Relaxed surfaces of Sb3Se4 (C2/m)

Miller indices refer to the conventional cell with roughly a = 7.6 Å, b = 4.1 Å, c = 13.7 Å, beta = 102.4°. A slab's termination, or an adsorbate's site, needn't be the most stable one. Unless it was free, the lattice is the bulk crystal's, which may come from another functional.

A (201) slab (36 Sb and 48 Se atoms), relaxed in r2SCAN+D4:
84
Lattice="7.9117 0 0 1.9779 14.3435 0 0 0 34.9187" pbc="T T F"
Sb 9.146 11.251 7.252
Sb 1.936 13.989 7.541
Sb 4.121 10.779 8.193
Se 1.987 6.678 8.439
Se 5.931 6.723 8.495
Se 3.976 3.261 8.93
Se 7.937 3.293 8.954
Se 4.083 13.527 8.983
Se 7.994 14.177 9.378
Se 2.007 10.454 9.619
Sb 3.95 5.842 9.969
Sb 7.928 5.881 9.988
Se 6.092 10.38 10.128
Sb 1.983 2.089 10.505
Sb 5.962 2.32 10.529
Sb 2.113 12.973 11.213
Sb 6.023 12.569 11.342
Se 3.916 8.432 12.067
Se 7.943 8.424 12.091
Se 1.963 4.668 12.298
Se 5.938 4.814 12.346
Se 3.965 1.283 12.651
Se 7.96 1.274 12.664
Se 8.081 12.047 13.019
Se 3.993 11.994 13.06
Sb 1.989 7.451 13.61
Sb 5.925 7.565 13.606
Sb 3.964 3.645 13.985
Sb 7.943 3.733 13.976
Sb 4.005 14.322 14.553
Sb 7.964 14.338 14.581
Se 1.968 9.751 15.344
Se 5.919 9.834 15.353
Se 3.969 6.218 15.717
Se 7.888 6.262 15.717
Se 1.984 2.675 15.932
Se 5.942 2.679 15.957
Se 2.004 13.404 16.236
Se 5.993 13.409 16.271
Sb 3.939 8.887 17.024
Sb 7.897 8.879 16.998
Sb 1.988 5.137 17.457
Sb 5.924 5.15 17.462
Sb 3.973 1.4 17.894
Sb 7.927 1.408 17.921
Se 3.896 11.221 18.648
Se 7.886 11.227 18.683
Se 1.97 7.608 18.962
Se 5.927 7.612 18.987
Se 7.935 4.025 19.202
Se 3.942 4.069 19.201
Se 1.993 0.452 19.566
Se 5.944 0.535 19.575
Sb 1.925 10.292 20.338
Sb 5.885 10.308 20.366
Sb 3.947 6.642 20.933
Sb 7.88 6.554 20.943
Sb 1.986 2.721 21.313
Sb 5.923 2.836 21.309
Se 1.808 12.584 21.899
Se 5.896 12.637 21.859
Se 3.946 9.004 22.268
Se 7.863 9.013 22.255
Se 1.974 5.473 22.573
Se 5.949 5.619 22.621
Se 7.881 1.863 22.828
Se 3.995 1.854 22.852
Sb 3.867 12.061 23.577
Sb 7.776 11.657 23.706
Sb 1.949 7.967 24.389
Sb 5.928 8.198 24.414
Se 3.798 14.25 24.79
Sb 3.962 4.445 24.95
Sb 7.895 4.405 24.931
Se 7.883 14.176 25.3
Se 1.896 10.453 25.54
Se 5.807 11.103 25.936
Se 3.936 7.026 25.989
Se 7.887 6.994 25.965
Se 1.981 3.564 26.424
Se 5.925 3.608 26.48
Sb 5.768 13.851 26.726
Sb 7.954 10.641 27.378
Sb 8.655 13.38 27.667

A (20-1) slab (12 Sb and 16 Se atoms), relaxed in r2SCAN+D4:
28
Lattice="3.9558 0 0 1.9779 12.9018 0 0 0 32.668" pbc="T T F"
Se 1.978 5.278 8.029
Sb 3.956 3.631 8.563
Se 1.978 1.095 9.722
Sb 1.978 12.003 10.654
Se 3.956 4.29 11.129
Sb 1.978 2.496 11.928
Se 3.956 10.469 11.851
Se 3.956 0.569 13.137
Sb 1.978 8.137 13.057
Se 3.956 6.733 14.147
Sb 3.956 11.749 14.392
Se 1.978 3.787 14.915
Se 1.978 9.904 15.215
Sb 3.956 2.19 15.695
Sb 3.956 8.025 16.973
Se 1.978 0.311 17.453
Se 1.978 6.428 17.753
Sb 1.978 11.368 18.276
Se 3.956 3.482 18.521
Se 3.956 9.646 19.531
Sb 1.978 2.079 19.61
Sb 1.978 7.719 20.74
Se 1.978 12.648 20.817
Se 3.956 5.925 21.539
Sb 3.956 11.114 22.014
Se 1.978 9.121 22.946
Sb 3.956 6.584 24.105
Se 1.978 4.938 24.639

A (101) slab (24 Sb and 32 Se atoms), relaxed in r2SCAN+D4:
56
Lattice="7.9117 0 0 0 16.4223 0 0 0 26.7303" pbc="T T F"
Se 3.957 14.253 7.3
Se 7.91 14.253 7.3
Sb 1.978 6.076 8.068
Se 1.978 10.234 8.142
Se 5.934 10.402 8.213
Sb 1.978 13.593 8.898
Sb 5.934 13.619 8.905
Sb 0.147 3.681 8.987
Sb 3.809 3.681 8.987
Se 3.97 7.127 9.517
Se 7.898 7.127 9.517
Sb 0.024 9.815 9.877
Sb 3.932 9.815 9.877
Se 1.978 15.971 10.197
Se 5.934 16.049 10.241
Se 1.978 3.153 10.739
Se 5.934 3.873 10.658
Se 3.983 12.683 11.415
Se 7.885 12.683 11.415
Sb 1.978 6.444 11.835
Sb 5.934 6.417 11.818
Sb 3.962 15.382 12.062
Sb 7.906 15.382 12.062
Se 1.978 9.029 12.42
Se 5.934 9.369 12.516
Se 0.037 1.756 13.189
Se 3.919 1.756 13.189
Sb 1.978 12.066 13.34
Sb 5.934 11.904 13.39
Se 3.993 5.791 13.542
Se 7.874 5.791 13.542
Se 1.978 14.6 14.214
Se 5.934 14.94 14.31
Sb 0.006 8.587 14.668
Sb 3.95 8.587 14.668
Sb 1.978 1.13 14.912
Sb 5.934 1.103 14.896
Se 0.027 11.286 15.315
Se 3.929 11.286 15.315
Se 5.934 4.394 15.991
Se 1.978 3.674 16.072
Se 1.978 7.92 16.489
Se 5.934 7.999 16.534
Sb 3.98 14.154 16.853
Sb 7.888 14.154 16.853
Se 0.014 0.42 17.213
Se 3.942 0.42 17.213
Sb 4.103 3.866 17.743
Sb 7.764 3.866 17.743
Sb 1.978 10.35 17.825
Sb 5.934 10.377 17.833
Se 1.978 13.568 18.517
Se 5.934 13.736 18.588
Sb 5.934 1.471 18.662
Se 0.001 9.716 19.43
Se 3.955 9.716 19.43
